Relaxed crystal structures

Ba2VSi2O7Br (P4bm), relaxed in r2SCAN+U:
{"group": "P4bm", "cell": {"a": 8.667, "c": 5.36}, "sites": [["Ba", "4c", 0.1676, 0.6676, 0], ["V", "2a", 0, 0, 0.3631], ["Si", "4c", 0.3715, 0.8715, 0.4718], ["Br", "2a", 0, 0, 0.8431], ["O", "2b", 0.5, 0, 0.3656], ["O", "4c", 0.3704, 0.8704, 0.7694], ["O", "8d", 0.0767, 0.2118, 0.3347]]}

Ra2VSi2O7Br (P4bm), relaxed in r2SCAN+U:
{"group": "P4bm", "cell": {"a": 8.733, "c": 5.475}, "sites": [["Ra", "4c", 0.1672, 0.6672, 0], ["V", "2a", 0, 0, 0.3746], ["Si", "4c", 0.3716, 0.8716, 0.4765], ["Br", "2a", 0, 0, 0.8464], ["O", "2b", 0.5, 0, 0.3755], ["O", "4c", 0.3699, 0.8699, 0.7676], ["O", "8d", 0.0761, 0.2118, 0.3446]]}

Ba2VSi2O7I (P4bm), relaxed in r2SCAN+U:
{"group": "P4bm", "cell": {"a": 8.701, "c": 5.531}, "sites": [["Ba", "4c", 0.164, 0.664, 0], ["V", "2a", 0, 0, 0.3415], ["Si", "4c", 0.3712, 0.8712, 0.4591], ["I", "2a", 0, 0, 0.8245], ["O", "2b", 0.5, 0, 0.3568], ["O", "4c", 0.3696, 0.8696, 0.7478], ["O", "8d", 0.0767, 0.2128, 0.3214]]}

La2Ga2VO7Br (P4bm), relaxed in r2SCAN+U:
{"group": "P4bm", "cell": {"a": 8.618, "c": 5.378}, "sites": [["La", "4c", 0.164, 0.664, 0], ["V", "2a", 0, 0, 0.277], ["Ga", "4c", 0.365, 0.865, 0.4427], ["Br", "2a", 0, 0, 0.7544], ["O", "2b", 0.5, 0, 0.2797], ["O", "4c", 0.373, 0.873, 0.7743], ["O", "8d", 0.0901, 0.1999, 0.2369]]}

La2Ga2VO7F (P4bm), relaxed in r2SCAN+U:
{"group": "P4bm", "cell": {"a": 8.588, "c": 5.231}, "sites": [["La", "4c", 0.17, 0.67, 0], ["V", "2a", 0, 0, 0.3301], ["Ga", "4c", 0.3647, 0.8647, 0.4477], ["F", "2a", 0, 0, 0.7138], ["O", "2b", 0.5, 0, 0.2862], ["O", "4c", 0.3665, 0.8665, 0.7878], ["O", "8d", 0.092, 0.1956, 0.2471]]}

Ba2VSi2O7Te (Pba2), relaxed in r2SCAN+U:
{"group": "Pba2", "cell": {"a": 8.562, "b": 8.729, "c": 5.544}, "sites": [["Ba", "4c", 0.164, 0.3325, 0], ["V", "2a", 0, 0, 0.3655], ["Si", "4c", 0.1305, 0.6274, 0.4652], ["O", "2b", 0, 0.5, 0.3604], ["O", "4c", 0.0799, 0.7876, 0.3349], ["O", "4c", 0.1369, 0.6226, 0.7526], ["O", "4c", 0.2081, 0.0754, 0.3247], ["Te", "2a", 0, 0, 0.821]]}

Ba2TiSi2O7Te (P4bm), relaxed in r2SCAN+U:
{"group": "P4bm", "cell": {"a": 8.691, "c": 5.559}, "sites": [["Ba", "4c", 0.1648, 0.6648, 0], ["Ti", "2a", 0, 0, 0.3777], ["Si", "4c", 0.3727, 0.8727, 0.4731], ["O", "2b", 0.5, 0, 0.3621], ["O", "4c", 0.3744, 0.8744, 0.7594], ["O", "8d", 0.0775, 0.2103, 0.3438], ["Te", "2a", 0, 0, 0.8412]]}

Cs2Ta2VO8 (P4bm), relaxed in r2SCAN+U:
{"group": "P4bm", "cell": {"a": 10.027, "c": 4.01}, "sites": [["Cs", "4c", 0.1664, 0.6664, 0], ["V", "2a", 0, 0, 0.5588], ["Ta", "4c", 0.3629, 0.8629, 0.5046], ["O", "2a", 0, 0, 0.9617], ["O", "2b", 0.5, 0, 0.4901], ["O", "4c", 0.3724, 0.8724, 0.991], ["O", "8d", 0.0894, 0.1833, 0.4908]]}

Ac2Al2VO7Br (P4bm), relaxed in r2SCAN+U:
{"group": "P4bm", "cell": {"a": 8.666, "c": 5.316}, "sites": [["Ac", "4c", 0.1672, 0.6672, 0], ["V", "2a", 0, 0, 0.3043], ["Al", "4c", 0.3685, 0.8685, 0.445], ["Br", "2a", 0, 0, 0.7847], ["O", "2b", 0.5, 0, 0.3128], ["O", "4c", 0.3687, 0.8687, 0.7705], ["O", "8d", 0.0834, 0.2042, 0.2697]]}

Ba2Ge2VO7Cl (P4bm), relaxed in r2SCAN+U:
{"group": "P4bm", "cell": {"a": 8.849, "c": 5.414}, "sites": [["Ba", "4c", 0.1692, 0.6692, 0], ["V", "2a", 0, 0, 0.3675], ["Ge", "4c", 0.3682, 0.8682, 0.4735], ["Cl", "2a", 0, 0, 0.8213], ["O", "2b", 0.5, 0, 0.3415], ["O", "4c", 0.3716, 0.8716, 0.7896], ["O", "8d", 0.0797, 0.2026, 0.3186]]}

Ra2VSi2O7Cl (P4bm), relaxed in r2SCAN+U:
{"group": "P4bm", "cell": {"a": 8.713, "c": 5.394}, "sites": [["Ra", "4c", 0.1693, 0.6693, 0], ["V", "2a", 0, 0, 0.3902], ["Si", "4c", 0.3721, 0.8721, 0.482], ["Cl", "2a", 0, 0, 0.8486], ["O", "2b", 0.5, 0, 0.3772], ["O", "4c", 0.3715, 0.8715, 0.7773], ["O", "8d", 0.0761, 0.2111, 0.3516]]}

Ba2VSi2O7Br (P4bm), relaxed in HSE06:
{"group": "P4bm", "cell": {"a": 8.65, "c": 5.378}, "sites": [["Ba", "4c", 0.1678, 0.6678, 0], ["V", "2a", 0, 0, 0.3627], ["Si", "4c", 0.3714, 0.8714, 0.4701], ["Br", "2a", 0, 0, 0.8412], ["O", "2b", 0.5, 0, 0.364], ["O", "4c", 0.3702, 0.8702, 0.7662], ["O", "8d", 0.0767, 0.2112, 0.334]]}
